Relaxed structures: amorphous Si58Al15B14Sr13 oxynitride with 50% N

A learned potential made each cell by melting and quenching, and DFT then relaxed it at 0 K.

A cell of the glass, with its volume free (Al7B6N29O29Si24Sr5), relaxed in r2SCAN+rVV10:
100
Lattice="10.8536 0 0 0 10.8536 0 0 0 10.8536" pbc="T T T"
Si 3.069 5.338 0.139
N 1.308 2.437 0.235
N 3.67 8.776 0.439
N 1.397 5.274 0.534
Si 5.338 9.001 0.656
Al 0.947 0.581 0.814
N 5.787 10.738 0.837
Si 4.619 1.172 0.897
Al 9.338 2.146 1.112
O 5.259 2.658 1.091
O 4.232 5.768 1.12
Si 6.744 3.28 1.27
Si 0.864 3.855 1.346
O 1.863 10.14 1.489
O 10.083 3.682 1.55
B 2.926 9.333 1.576
N 10.31 0.782 1.828
N 7.605 1.88 1.859
N 5.815 8.244 2.135
Si 6.829 0.323 2.206
O 3.706 1.003 2.236
N 6.618 4.709 2.374
N 7.993 9.888 2.371
B 7.36 5.783 2.591
Al 4.751 5.29 2.67
Si 9.589 10.456 2.719
N 1.48 3.81 2.882
O 8.017 6.875 2.876
N 3.601 9.164 2.894
B 4.579 8.048 2.951
Si 7.233 8.447 3.052
O 10.451 9.072 3.088
O 3.925 3.953 3.373
Si 3.915 10.765 3.465
N 5.726 0.129 3.685
B 2.576 3.681 3.745
N 4.469 6.827 3.667
Sr 0.195 6.543 4.232
Sr 0.084 2.512 4.383
B 10.496 9.532 4.432
N 9.733 10.85 4.44
N 7.023 8.635 4.736
O 3.145 0.421 4.755
Sr 4.716 2.449 5.078
N 2.378 3.233 5.132
Si 6.232 10.119 5.109
O 2.306 5.943 5.192
Si 3.839 6.523 5.198
N 0.177 8.776 5.442
Si 8.864 0.549 5.797
O 8.745 2.175 5.89
O 4.751 5.35 5.867
O 7.304 0.132 5.967
O 7.281 5.987 6.03
Si 1.892 4.524 6.087
N 0.181 4.657 6.195
O 3.831 7.801 6.157
O 5.021 10.039 6.234
Al 7.458 7.677 6.298
N 6.327 3.405 6.617
Si 6.139 5.056 6.691
Si 10.264 9.106 6.869
Sr 2.282 0.075 7.033
O 9.609 10.645 7.023
Si 7.784 2.842 7.164
Si 4.621 8.735 7.231
N 8.983 8.084 7.301
O 2.703 4.677 7.468
Si 10.332 3.985 7.56
N 6.191 8.148 7.616
O 10.651 2.323 7.711
N 8.665 4.129 7.92
O 0.593 9.278 7.984
N 7.668 1.634 8.397
N 5.78 5.505 8.465
N 3.591 9.126 8.475
Al 3.902 5.081 8.633
O 1.956 1.968 8.758
Sr 7.495 10.108 8.791
O 10.632 6.584 8.865
Si 9.273 7.4 8.857
Si 6.37 7.135 8.986
O 0.358 4.148 9.057
B 8.66 1.921 9.228
Si 0.371 2.406 9.33
Al 7.577 4.806 9.28
N 7.922 6.615 9.448
Al 1.043 5.752 9.641
N 2.981 6.456 9.598
Si 0.31 9.355 9.595
Si 2.998 8.223 9.779
O 9.613 8.811 9.782
O 0.539 0.007 10.043
N 9.651 2.059 10.114
Si 2.767 2.49 10.095
N 3.53 3.958 10.052
O 1.391 8.349 10.206
O 6.023 8.256 10.209
O 3.717 1.198 10.427
O 7.351 3.885 10.758

A cell of the glass, with its volume free (Al6B6N30O29Si25Sr6), relaxed in r2SCAN+rVV10:
102
Lattice="10.8323 0 0 0 10.8323 0 0 0 10.8323" pbc="T T T"
O 10.811 1.073 0.08
N 1.731 4.915 0.207
O 3.616 8.638 0.207
B 10.261 2.345 0.325
Si 2.233 9.503 0.647
N 2.588 0.28 0.836
B 2.476 3.831 0.913
Sr 5.616 10.233 1.116
N 6.978 1.887 1.15
N 1.892 2.55 1.18
Sr 10.354 7.978 1.211
Al 5.281 2.92 1.306
O 3.758 4.063 1.265
O 9.767 2.768 1.521
O 6.273 7.741 1.629
Sr 3.825 6.453 1.731
O 6.019 4.511 1.942
O 1.68 8.895 2.113
Si 2.791 1.438 2.326
O 4.475 1.613 2.298
Al 8.283 2.142 2.34
O 10.361 6.058 2.824
O 7.73 6.038 3.04
Si 7.156 7.644 2.968
N 8.748 8.198 3.134
N 8.81 0.723 3.325
Sr 0.344 3.852 3.322
Si 6.873 4.639 3.314
O 2.288 5.831 3.362
N 2.85 0.108 3.478
O 7.832 3.408 3.502
O 2.45 2.623 3.635
Si 1.669 9.76 3.706
N 6.346 10.651 3.785
N 10.812 10.193 3.901
B 7.787 0.068 4.013
Al 4.603 0.506 4.046
B 10.146 0.728 3.998
Si 9.403 6.628 3.966
Si 9.496 9.172 4.39
O 5.893 5.12 4.546
N 6.31 7.875 4.457
N 10.616 1.819 4.708
Si 2.651 5.894 4.883
O 2.132 8.76 4.884
N 4.558 2.068 5.11
O 8.992 5.422 5.132
Si 6.435 9.506 5.145
Si 2.976 2.717 5.176
Si 5.572 6.561 5.232
O 3.977 6.813 5.199
N 10.086 7.761 5.152
N 8.181 9.99 5.175
O 4.707 10.055 5.478
N 2.825 4.368 5.659
B 5.662 2.252 5.83
N 1.559 6.462 6.209
Si 0.263 2.152 6.256
N 0.151 4.003 6.337
N 2.036 1.917 6.448
N 6.784 2.267 6.494
Al 2.4 8.259 6.531
Si 9.605 4.973 6.574
Si 0.065 7.425 6.594
Si 1.595 4.769 6.785
O 6.06 6.551 6.788
N 6.319 9.304 7.049
Si 4.648 9.896 7.13
N 9.9 6.382 7.541
N 0.808 8.659 7.521
N 10.198 1.575 7.572
O 8.696 3.998 7.575
Si 6.584 7.769 7.689
N 3.738 8.631 7.726
O 4.087 0.446 7.771
Si 7.247 3.159 7.781
Si 2.974 1.662 7.864
O 3.944 2.98 7.944
Sr 8.365 10.631 7.963
O 6.216 4.279 8.364
O 1.785 4.545 8.377
Si 9.557 2.597 8.674
N 7.543 7.39 8.929
B 0.459 8.894 8.914
Si 9.224 7.077 9.017
N 7.908 2.246 9.079
Si 4.858 3.655 9.078
O 2.107 1.563 9.238
O 9.914 8.613 9.225
O 2.338 6.85 9.285
Al 2.943 8.431 9.341
O 4.139 5.03 9.614
Si 2.531 5.335 9.591
O 6.675 0.079 9.909
N 10.279 3.263 10.025
N 1.362 9.244 10
Si 6.791 1.652 10.323
N 5.338 2.63 10.27
N 9.566 6.192 10.411
Al 10.768 4.896 10.536
Si 1.625 1.345 10.779
Sr 7.12 5.613 10.789

A cell of the glass, with its volume free (Al6B6N28O29Si24Sr5), relaxed in r2SCAN+rVV10:
98
Lattice="10.6242 0 0 0 10.6242 0 0 0 10.6242" pbc="T T T"
Si 1.784 2.31 0.12
Si 3.762 4.708 0.475
O 2.039 9.232 0.547
N 8.042 4.586 0.603
N 7.567 9.553 0.822
Si 10.283 1.455 0.866
O 2.646 1.214 1.102
N 8.63 1.657 1.145
N 5.169 4.024 1.103
N 0.569 2.873 1.169
Sr 0.236 5.356 1.206
Al 7.81 7.762 1.219
N 6.269 6.677 1.329
Si 6.559 4.987 1.409
Si 1.874 10.456 1.594
Si 7.713 0.354 1.803
N 2.766 5.167 1.811
Al 8.497 3.328 1.984
N 0.269 0.226 2.063
O 9.228 7.237 2.075
N 6.216 1.152 2.314
Al 5.589 2.894 2.499
O 3.441 7.724 2.466
O 6.985 4.056 2.751
O 5.087 9.681 2.777
Si 3.096 6.236 2.971
O 2.57 10.126 3.047
O 9.764 3.841 3.082
B 5.544 0.272 3.196
N 8.432 10.431 3.27
Sr 1.439 2.357 3.424
Si 3.727 9.034 3.365
Si 10.092 10.212 3.545
Si 9.586 7.364 3.686
O 4.603 2.936 3.983
N 10.505 8.688 4.111
O 10.439 6.037 4.166
O 7.78 2.341 4.386
O 8.144 7.094 4.402
Al 7.584 0.64 4.614
Si 9.956 4.486 4.579
N 2.994 6.172 4.604
N 5.542 0.536 4.693
O 10.574 0.635 4.857
N 3.908 8.729 5.05
O 5.646 6.471 5.116
O 0.693 3.83 5.227
O 6.503 8.869 5.172
Si 5.194 2.167 5.311
B 7.683 3.338 5.343
Si 4.15 7.042 5.447
Si 6.983 7.355 5.447
N 8.672 4.276 5.64
Si 5.231 9.717 5.688
Sr 2.925 4.208 6.046
O 7.732 0.133 6.211
B 0.221 0.565 6.24
N 6.386 3.134 6.155
O 3.944 1.957 6.287
Sr 0.959 8.213 6.326
N 1.504 0.338 6.848
O 7.287 7.269 7.014
O 3.993 6.764 7.074
O 4.976 9.885 7.239
N 9.917 0.674 7.412
Al 2.866 1.384 7.543
Sr 10.13 3.46 7.573
Si 8.268 0.286 7.686
Si 6.736 3.123 7.823
N 1.962 2.935 7.912
N 9.806 7.305 7.986
O 2.404 5.29 8.305
Si 8.226 7.785 8.25
N 7.531 1.672 8.415
O 7.525 4.41 8.429
Si 0.66 0.338 8.466
Si 3.443 6.519 8.611
N 7.903 9.493 8.622
O 5.467 2.65 8.804
B 2.383 3.896 8.804
Al 4.249 9.629 8.828
O 3.17 0.347 8.921
O 2.906 8.116 8.877
O 0.67 9.399 8.886
B 6.263 1.537 9.112
B 10.405 6.632 9.086
O 9.822 5.273 9.382
Si 8.194 5.24 9.693
N 7.539 6.884 9.682
O 5.883 0.439 9.802
N 5.436 8.6 9.814
N 0.583 1.257 9.929
N 4.402 5.991 9.921
Si 1.509 8.428 9.86
Si 6.782 9.662 9.947
N 0.782 6.972 10.028
N 2.747 3.638 10.175
Si 5.762 7.029 10.325

A cell of the glass, with its volume free (Al6B5N29O29Si25Sr6), relaxed in r2SCAN+rVV10:
100
Lattice="10.7541 0 0 0 10.7541 0 0 0 10.7541" pbc="T T T"
O 2.221 4.891 0.129
Sr 5.302 7.692 0.135
O 7.824 3.435 0.211
Si 6.176 4.07 0.382
Al 0.254 0.161 0.587
N 7.016 0.762 0.62
Si 0.145 2.683 0.698
B 1.336 8.188 0.687
N 9.713 1.475 0.79
Si 8.125 1.979 0.981
O 4.206 0.98 1.109
O 1.373 1.526 1.206
O 7.628 8.557 1.183
N 0.451 9.225 1.167
O 2.64 8.003 1.294
N 0.285 4.016 1.682
Si 1.945 4.39 1.69
Al 6.958 10.093 1.796
N 5.76 4.473 2.027
B 2.406 1.779 2.16
N 8.388 5.934 2.154
N 2.896 3.109 2.3
N 5.197 9.623 2.391
O 7.939 2.522 2.511
Si 8.029 7.559 2.476
Si 4.417 0.427 2.637
O 2.428 5.638 2.583
Si 2.501 7.241 2.752
Si 0.05 8.919 2.789
Si 6.91 5.442 2.911
Al 4.581 3.415 3.017
N 2.725 0.659 3.088
N 6.474 7.193 3.212
N 7.766 0.013 3.348
N 5.401 1.693 3.408
N 0.999 7.663 3.36
N 9.217 8.468 3.354
Si 7.114 1.565 3.599
Si 5.276 8.361 3.571
N 0.043 10.386 3.708
Sr 9.731 3.79 3.792
N 3.828 7.411 3.823
Si 9.084 10.055 4.099
O 7.311 4.575 4.247
Si 1.574 0.234 4.316
O 4.092 4.667 4.578
O 0.93 1.699 4.925
O 7.833 2.221 4.907
Al 0.331 7.142 4.945
O 5.412 9.255 4.93
Si 3.614 6.292 5.115
B 7.414 3.554 5.336
N 2.461 9.979 5.398
O 8.893 9.961 5.737
N 10.421 5.676 5.776
N 2.036 6.606 5.791
Si 4.173 9.844 5.82
O 7.891 6.763 6.01
B 1.076 2.297 6.123
N 6.168 3.404 6.067
Si 4.784 4.325 6.106
O 10.715 8.462 6.096
O 8.547 3.999 6.186
O 4.738 0.541 6.298
N 1.479 3.694 6.344
Si 8.922 5.543 6.535
N 4.635 6.007 6.511
Al 2.009 8.531 6.533
B 9.5 9 6.494
Si 1.116 5.325 6.655
Si 5.419 1.96 6.771
N 4.016 2.96 6.818
N 3.921 8.649 6.976
N 1.358 1.594 7.423
Si 2.529 2.892 7.501
Si 7.798 7.225 7.608
O 8.759 8.608 7.635
Si 4.678 7.324 7.673
O 6.408 1.586 7.938
O 6.285 7.63 8.132
N 8.642 5.879 8.206
O 1.556 8.526 8.205
O 9.381 1.477 8.318
N 1.306 5.49 8.366
Sr 7.771 3.392 8.467
Si 0.149 1.607 8.739
Sr 2.985 10.484 8.753
Sr 7.491 10.494 8.777
O 2.815 3.282 9.029
O 3.788 7.027 9.033
Al 1.963 7.079 9.044
Si 1.612 4.256 9.523
O 0.711 0.365 9.662
N 5.163 10.421 9.738
N 0.319 3.117 9.774
O 6.256 5.371 10.223
O 5.431 2.727 10.501
O 0.985 7.299 10.504
Si 5.4 1.007 10.701
Sr 9.488 5.69 10.704

A cell of the glass, with its volume free (Al7B6N29O29Si24Sr5), relaxed in r2SCAN+rVV10:
100
Lattice="10.6256 0 0 0 10.6256 0 0 0 10.6256" pbc="T T T"
Si 0.647 0.238 0.042
B 1.152 6.095 0.289
Si 5.398 9.173 0.698
O 5.916 1.771 0.811
N 2.974 2.494 0.838
Si 3.188 4.218 0.964
Sr 8.968 5.468 1.047
N 1.786 5.28 1.231
O 6.901 9.701 1.203
O 6.126 5.327 1.447
Si 8.123 8.621 1.374
O 4.224 10.399 1.417
N 9.472 9.588 1.512
O 1.075 10.376 1.566
Sr 8.316 1.285 1.666
Al 4.389 1.536 1.65
B 0.112 9.35 1.948
N 5.02 8.198 2.172
N 3.793 4.638 2.516
N 7.515 7.481 2.619
O 0.542 8.246 2.647
B 6.042 7.46 2.814
Si 5.41 4.972 2.902
Al 4.081 9.518 2.94
N 9.063 3.686 2.954
Si 2.253 5.302 2.982
O 4.116 1.825 3.344
Sr 1.4 1.3 3.444
O 6.245 3.662 3.443
O 2.486 9.541 3.638
N 7.781 10.615 3.716
N 1.239 4.17 3.77
O 9.935 6.15 3.801
N 2.517 6.794 3.829
N 5.472 6.457 3.859
Si 1.533 8.234 3.928
Si 10.169 4.515 3.991
B 6.53 10.374 3.964
Si 7.788 3.586 4.102
Al 8.306 6.761 4.171
N 5.242 10.203 4.235
Si 4.014 6.987 4.671
O 7.773 5.11 4.817
Si 4.155 2.121 4.957
Si 8.49 0.583 5.132
O 10.073 0.139 5.164
N 8.175 2.26 5.152
N 3.267 3.514 5.244
O 0.795 8.355 5.359
Si 1.4 3.645 5.546
O 3.983 8.422 5.454
N 3.304 0.751 5.627
N 10.306 4.081 5.671
O 8.053 7.719 5.657
Si 4.372 10.018 5.676
O 1.274 2.025 5.927
O 5.53 2.247 5.881
O 4.032 6.075 6.015
B 2.054 0.912 6.347
Al 0.126 9.676 6.425
O 7.854 10.324 6.408
Si 3.504 4.613 6.46
Al 9.029 3.078 6.561
Sr 6.45 6.047 6.619
O 1.912 4.726 6.831
Sr 0.078 6.377 6.772
Si 8.094 8.79 6.956
O 5.19 10.167 7.046
N 1.534 10.533 7.19
Si 5.915 2.945 7.312
N 7.418 3.708 7.407
N 4.681 4.209 7.574
N 9.655 8.687 7.66
O 9.637 2.12 7.888
N 6.723 8.288 8.021
O 8.912 5.758 8.105
Si 5.21 9.285 8.418
O 3.621 8.843 8.594
Si 7.97 4.637 8.733
Al 2.218 9.89 8.702
N 5.462 2.284 8.855
O 2.788 2.783 9.05
Si 4.268 3.525 9.061
Si 9.205 2.072 9.423
N 6.793 5.659 9.479
Si 7.044 7.428 9.503
Al 10.01 8.187 9.468
O 7.803 1.194 9.694
O 0.694 9.484 9.723
N 5.512 10.21 9.808
Si 6.176 1.154 9.917
O 8.692 3.649 9.869
O 2.198 0.667 9.981
N 0.409 6.742 10.085
B 2.606 2.001 10.164
N 4.217 4.724 10.307
N 5.547 7.592 10.391
N 8.402 7.861 10.424
N 10.289 1.539 10.571
Si 5.515 5.846 10.615

A cell of the glass, with its volume free (Al6B6N30O29Si25Sr6), relaxed in r2SCAN+rVV10:
102
Lattice="10.9144 0 0 0 10.9144 0 0 0 10.9144" pbc="T T T"
N 2.63 7.354 0.1
Si 4.106 8.282 0.172
O 4.274 0.548 0.271
O 10.438 0.68 0.314
O 2.199 4.627 0.296
O 6.95 9.912 0.321
N 5.705 7.47 0.393
O 7.001 1.586 0.63
O 9.172 4.664 0.626
O 0.312 3.119 0.852
Si 7.129 0.124 1.442
O 4.256 5.625 1.374
Sr 5.165 3.216 1.495
Si 1.571 3.806 1.628
N 3.661 9.093 1.596
Al 2.006 8.174 1.671
Si 4.191 10.654 1.689
Si 9.892 0.985 1.788
Si 9.957 3.892 1.794
Si 5.6 6.496 1.815
O 1.053 9.611 1.861
O 6.54 5.18 2.2
N 8.6 10.778 2.185
N 5.682 0.066 2.418
N 9.251 2.504 2.504
N 2.774 3.028 2.461
O 2.984 0.562 2.593
N 0.49 4.654 2.715
N 0.967 7.141 2.859
N 0.2 0.864 3.036
Si 1.413 10.698 2.993
B 3.332 1.943 3.062
O 5.645 7.519 3.058
B 10.74 7.761 3.256
B 7.267 4.771 3.418
O 8.532 5.236 3.445
B 0.958 5.782 3.479
Al 8.68 9.723 3.698
N 9.557 8.08 3.776
O 4.329 2.051 4.014
Al 9.928 1.738 4.09
B 6.463 7.856 4.128
Si 5.92 10.563 4.07
N 6.959 9.214 4.295
O 1.866 10.089 4.41
N 6.554 4.111 4.528
Al 8.696 6.546 4.613
O 9.097 0.209 4.821
N 6.742 0.946 4.759
N 4.208 5.434 4.814
O 4.519 10.181 4.815
N 1.461 5.744 4.913
O 3.203 8.003 5.003
Al 5.801 2.478 5.05
N 6.849 6.853 5.104
Sr 2.699 3.373 5.317
Si 5.787 5.451 5.375
Si 3.036 6.451 5.363
Si 3.078 9.597 5.386
B 7.947 0.681 5.479
O 10.3 2.62 5.483
N 9.685 5.892 5.957
Si 0.377 5.453 6.228
N 1.625 1.457 6.675
N 8.008 0.972 6.844
Si 0.307 2.415 6.786
N 5.414 2.384 6.91
O 0.767 4.031 6.964
O 3.075 6.385 7.048
Sr 6.083 8.744 7.019
N 2.923 9.839 7.011
O 5.595 5.506 7.11
O 9.364 8.236 7.442
Si 9.668 6.64 7.492
O 0.454 6.429 7.619
Si 6.673 1.591 7.678
Si 2.267 0.335 7.751
O 3.484 3.862 7.799
Si 4.104 5.399 7.91
O 10.326 2.155 8.139
Si 8.983 1.217 8.261
Si 4.4 2.602 8.384
Sr 1.841 8.168 8.595
N 3.518 1.122 8.684
O 9.038 5.781 8.662
N 7.828 2.365 8.895
Si 9.011 8.967 8.919
N 9.263 10.646 8.891
N 6.097 0.532 9
O 1.319 10.598 8.99
N 7.444 8.301 9.129
N 4.213 5.825 9.483
Si 4.544 0.088 9.598
Sr 10.655 4.245 9.64
Sr 6.995 5.394 9.696
N 5.334 3.03 9.812
N 4.703 9.245 9.761
O 10.357 8.683 9.883
Si 6.608 1.907 9.987
Al 10.76 10.478 9.952
Si 6.389 8.739 10.314
Si 3.314 5.785 10.875
